Relaxed structures: Fm-3m TiC(100) on Fm-3m CaS(100)

9 cells of TiC(100) on 5 of CaS(100), with [01-1] along [01-3]; the film is strained by −2.1% and −2.1% in the plane and +1.2% along its normal. The learned potential PET-MAD placed the film on the substrate, for up to three pairs of terminations. DFT then relaxed up to 6 Å on each side of the interface, with the rest of the substrate held and the rest of the film rigid, and the same atoms of each slab alone.

The interface (54 C, 35 Ca, 35 S and 54 Ti atoms), relaxed in r2SCAN+rVV10:
178
Lattice="4.0193 8.0386 0 -8.0386 4.0193 0 0 0 44.8" pbc="T T F"
S -2.006 2.008 6.963
Ca -4.016 4.017 7.045
Ca 0.003 4.017 7.045
S -6.026 6.027 6.963
S -2.006 6.027 6.963
S 2.013 6.027 6.963
Ca -4.016 8.036 7.045
Ca 0.003 8.036 7.045
S -2.006 10.046 6.963
Ca -4.016 12.055 7.045
S 0 -0.001 9.838
Ca -2.007 2.009 9.803
S -4.019 4.019 9.838
S 0 4.019 9.838
Ca -6.027 6.028 9.803
Ca -2.007 6.028 9.803
Ca 2.012 6.028 9.803
S -4.019 8.038 9.838
S 0 8.038 9.838
Ca -2.007 10.047 9.803
Ca 0 0 12.661
S -2.01 2.01 12.661
Ca -4.019 4.019 12.661
Ca 0 4.019 12.661
S -6.029 6.029 12.661
S -2.01 6.029 12.661
S 2.01 6.029 12.661
Ca -4.019 8.039 12.661
Ca 0 8.039 12.661
S -2.01 10.048 12.661
S 0 0 15.503
Ca -2.01 2.01 15.503
S -4.019 4.019 15.503
S 0 4.019 15.503
Ca -6.029 6.029 15.503
Ca -2.01 6.029 15.503
Ca 2.01 6.029 15.503
S -4.019 8.039 15.503
S 0 8.039 15.503
Ca -2.01 10.048 15.503
Ca 0 0 18.345
S -2.01 2.01 18.345
Ca -4.019 4.019 18.345
Ca 0 4.019 18.345
S -6.029 6.029 18.345
S -2.01 6.029 18.345
S 2.01 6.029 18.345
Ca -4.019 8.039 18.345
Ca 0 8.039 18.345
S -2.01 10.048 18.345
Ca -2.01 6.029 21.143
S -0.001 0 21.176
Ca -2.019 2.005 21.183
S -4.026 4.023 21.168
S -0.003 4.014 21.168
Ca -6.035 6.037 21.183
Ca 2.014 6.021 21.184
S -4.017 8.045 21.168
S 0.005 8.036 21.168
Ca -2.002 10.054 21.184
S -2.007 6.03 23.899
S -2.059 1.948 24.021
Ca -8.036 4.02 23.96
Ca -3.964 3.979 23.983
Ca 0.036 4.077 23.982
S 2.072 5.984 24.027
S -6.092 6.073 24.022
Ca -4.062 7.984 23.979
Ca -0.057 8.077 23.978
S -1.969 10.112 24.027
Ti -2.687 1.361 26.914
Ti 1.31 2.656 26.917
C -3.413 3.397 26.85
C 0.591 4.677 26.852
Ti 2.627 5.403 26.903
C -4.692 7.401 26.858
C 1.972 7.41 26.948
C -0.689 8.68 26.859
C -3.422 10.065 26.946
Ti -1.415 10.716 26.906
C -0.679 2.014 26.952
C -6.079 4.667 26.95
C -2.054 6.039 27.044
Ti -1.393 4.04 27.057
Ti -4.052 5.381 27.059
Ti -0.053 6.698 27.06
Ti -2.709 8.039 27.063
Ti 3.977 8.049 27.144
Ti -0.714 2.029 29.147
C 1.31 2.696 29.107
Ti -3.401 3.344 29.131
C -1.383 4.02 29.129
Ti -6.061 4.7 29.147
Ti 0.644 4.69 29.131
C -4.071 5.37 29.13
C 2.625 5.364 29.106
C -0.032 6.707 29.13
Ti -4.747 7.389 29.132
Ti 1.959 7.376 29.146
C -2.721 8.059 29.131
Ti -0.702 8.735 29.132
C 1.292 9.401 29.106
Ti -3.39 10.049 29.146
C -1.375 10.716 29.106
Ti -2.052 6.038 29.169
C 3.977 8.048 29.156
C -0.71 2.021 31.306
Ti 1.297 2.69 31.306
C -3.395 3.361 31.3
Ti -1.38 4.029 31.314
C -6.07 4.697 31.305
C 0.627 4.696 31.3
Ti -4.062 5.367 31.314
Ti 2.638 5.369 31.306
C -2.052 6.039 31.311
Ti -0.042 6.711 31.314
C -4.73 7.382 31.301
C 1.966 7.381 31.305
Ti -2.723 8.049 31.315
Ti 3.977 8.049 31.323
C -0.709 8.718 31.301
Ti 1.297 9.388 31.306
C -3.393 10.057 31.305
Ti -1.381 10.729 31.306
Ti -0.713 2.021 33.485
C 1.299 2.689 33.497
Ti -3.392 3.361 33.485
C -1.381 4.029 33.497
Ti -6.072 4.7 33.485
Ti 0.627 4.7 33.485
C -4.06 5.369 33.497
C 2.638 5.369 33.497
Ti -2.053 6.04 33.485
C -0.041 6.708 33.497
Ti -4.732 7.38 33.485
Ti 1.967 7.38 33.485
C -2.721 8.048 33.497
C 3.978 8.048 33.497
Ti -0.713 8.72 33.485
C 1.299 9.388 33.497
Ti -3.392 10.059 33.485
C -1.381 10.728 33.497
Ti 1.299 2.692 35.65
Ti -1.381 4.031 35.65
Ti -4.06 5.371 35.65
Ti 2.639 5.371 35.65
Ti -0.041 6.711 35.65
Ti -2.72 8.051 35.65
Ti 3.978 8.051 35.65
Ti 1.299 9.39 35.65
Ti -1.381 10.73 35.65
C -0.713 2.02 35.671
C -3.393 3.359 35.671
C -6.072 4.699 35.671
C 0.627 4.699 35.671
C -2.053 6.039 35.671
C -4.733 7.379 35.671
C 1.966 7.379 35.671
C -0.713 8.718 35.671
C -3.393 10.058 35.671
Ti -0.712 2.021 37.764
Ti -3.391 3.361 37.764
Ti -6.071 4.701 37.764
Ti 0.628 4.701 37.764
Ti -2.052 6.041 37.764
Ti -4.731 7.38 37.764
Ti 1.968 7.38 37.764
Ti -0.712 8.72 37.764
Ti -3.391 10.06 37.764
C 1.298 2.691 37.873
C -1.381 4.031 37.873
C -4.061 5.37 37.873
C 2.638 5.371 37.873
C -0.041 6.71 37.873
C -2.721 8.05 37.873
C 3.978 8.05 37.873
C 1.298 9.39 37.873
C -1.381 10.73 37.873

The strained slab of Fm-3m TiC(100) alone (54 C and 54 Ti atoms), relaxed in r2SCAN+rVV10:
108
Lattice="4.0193 8.0386 0 -8.0386 4.0193 0 0 0 24" pbc="T T F"
C -0.713 2.019 6.522
C -3.393 3.359 6.522
C -6.072 4.699 6.522
C 0.626 4.699 6.522
C -2.053 6.038 6.522
C -4.733 7.378 6.522
C 1.966 7.378 6.522
C -0.713 8.718 6.522
C -3.393 10.058 6.522
Ti 1.297 2.689 6.619
Ti -1.383 4.029 6.619
Ti -4.062 5.369 6.619
Ti 2.636 5.369 6.619
Ti -0.043 6.709 6.619
Ti -2.723 8.048 6.619
Ti 3.976 8.048 6.619
Ti 1.297 9.388 6.619
Ti -1.383 10.728 6.619
Ti -0.713 2.019 8.746
C 1.296 2.689 8.721
Ti -3.393 3.359 8.746
C -1.383 4.029 8.721
Ti -6.072 4.699 8.746
Ti 0.626 4.699 8.746
C -4.063 5.369 8.721
C 2.636 5.369 8.721
Ti -2.053 6.038 8.746
C -0.043 6.708 8.721
Ti -4.732 7.378 8.746
Ti 1.966 7.378 8.746
C -2.723 8.048 8.721
C 3.976 8.048 8.721
Ti -0.713 8.718 8.746
C 1.296 9.388 8.721
Ti -3.393 10.058 8.746
C -1.383 10.728 8.721
C -0.713 2.019 10.903
Ti 1.296 2.689 10.914
C -3.393 3.358 10.903
Ti -1.383 4.028 10.914
C -6.072 4.698 10.903
C 0.627 4.698 10.903
Ti -4.063 5.368 10.914
Ti 2.636 5.368 10.914
C -2.053 6.038 10.903
Ti -0.043 6.708 10.914
C -4.732 7.378 10.903
C 1.966 7.378 10.903
Ti -2.723 8.048 10.914
Ti 3.976 8.048 10.914
C -0.713 8.718 10.903
Ti 1.296 9.387 10.914
C -3.393 10.057 10.903
Ti -1.383 10.727 10.914
Ti -0.714 2.019 13.085
C 1.298 2.688 13.097
Ti -3.393 3.359 13.085
C -1.382 4.027 13.097
Ti -6.073 4.699 13.085
Ti 0.626 4.699 13.085
C -4.061 5.367 13.097
C 2.637 5.367 13.097
Ti -2.053 6.038 13.085
C -0.042 6.707 13.097
Ti -4.733 7.378 13.085
Ti 1.966 7.378 13.085
C -2.722 8.047 13.097
C 3.977 8.047 13.097
Ti -0.714 8.718 13.085
C 1.298 9.386 13.097
Ti -3.393 10.058 13.085
C -1.382 10.726 13.097
Ti 1.298 2.69 15.25
Ti -1.382 4.03 15.25
Ti -4.061 5.37 15.25
Ti 2.638 5.37 15.25
Ti -0.042 6.709 15.25
Ti -2.721 8.049 15.25
Ti 3.977 8.049 15.25
Ti 1.298 9.389 15.25
Ti -1.382 10.729 15.25
C -0.714 2.018 15.271
C -3.394 3.358 15.271
C -6.073 4.698 15.271
C 0.626 4.698 15.271
C -2.054 6.037 15.271
C -4.734 7.377 15.271
C 1.965 7.377 15.271
C -0.714 8.717 15.271
C -3.394 10.057 15.271
Ti -0.713 2.02 17.364
Ti -3.392 3.359 17.364
Ti -6.072 4.699 17.364
Ti 0.627 4.699 17.364
Ti -2.053 6.039 17.364
Ti -4.732 7.379 17.364
Ti 1.967 7.379 17.364
Ti -0.713 8.719 17.364
Ti -3.392 10.058 17.364
C 1.297 2.69 17.473
C -1.382 4.029 17.473
C -4.062 5.369 17.473
C 2.637 5.369 17.473
C -0.042 6.709 17.473
C -2.722 8.049 17.473
C 3.977 8.049 17.473
C 1.297 9.388 17.473
C -1.382 10.728 17.473
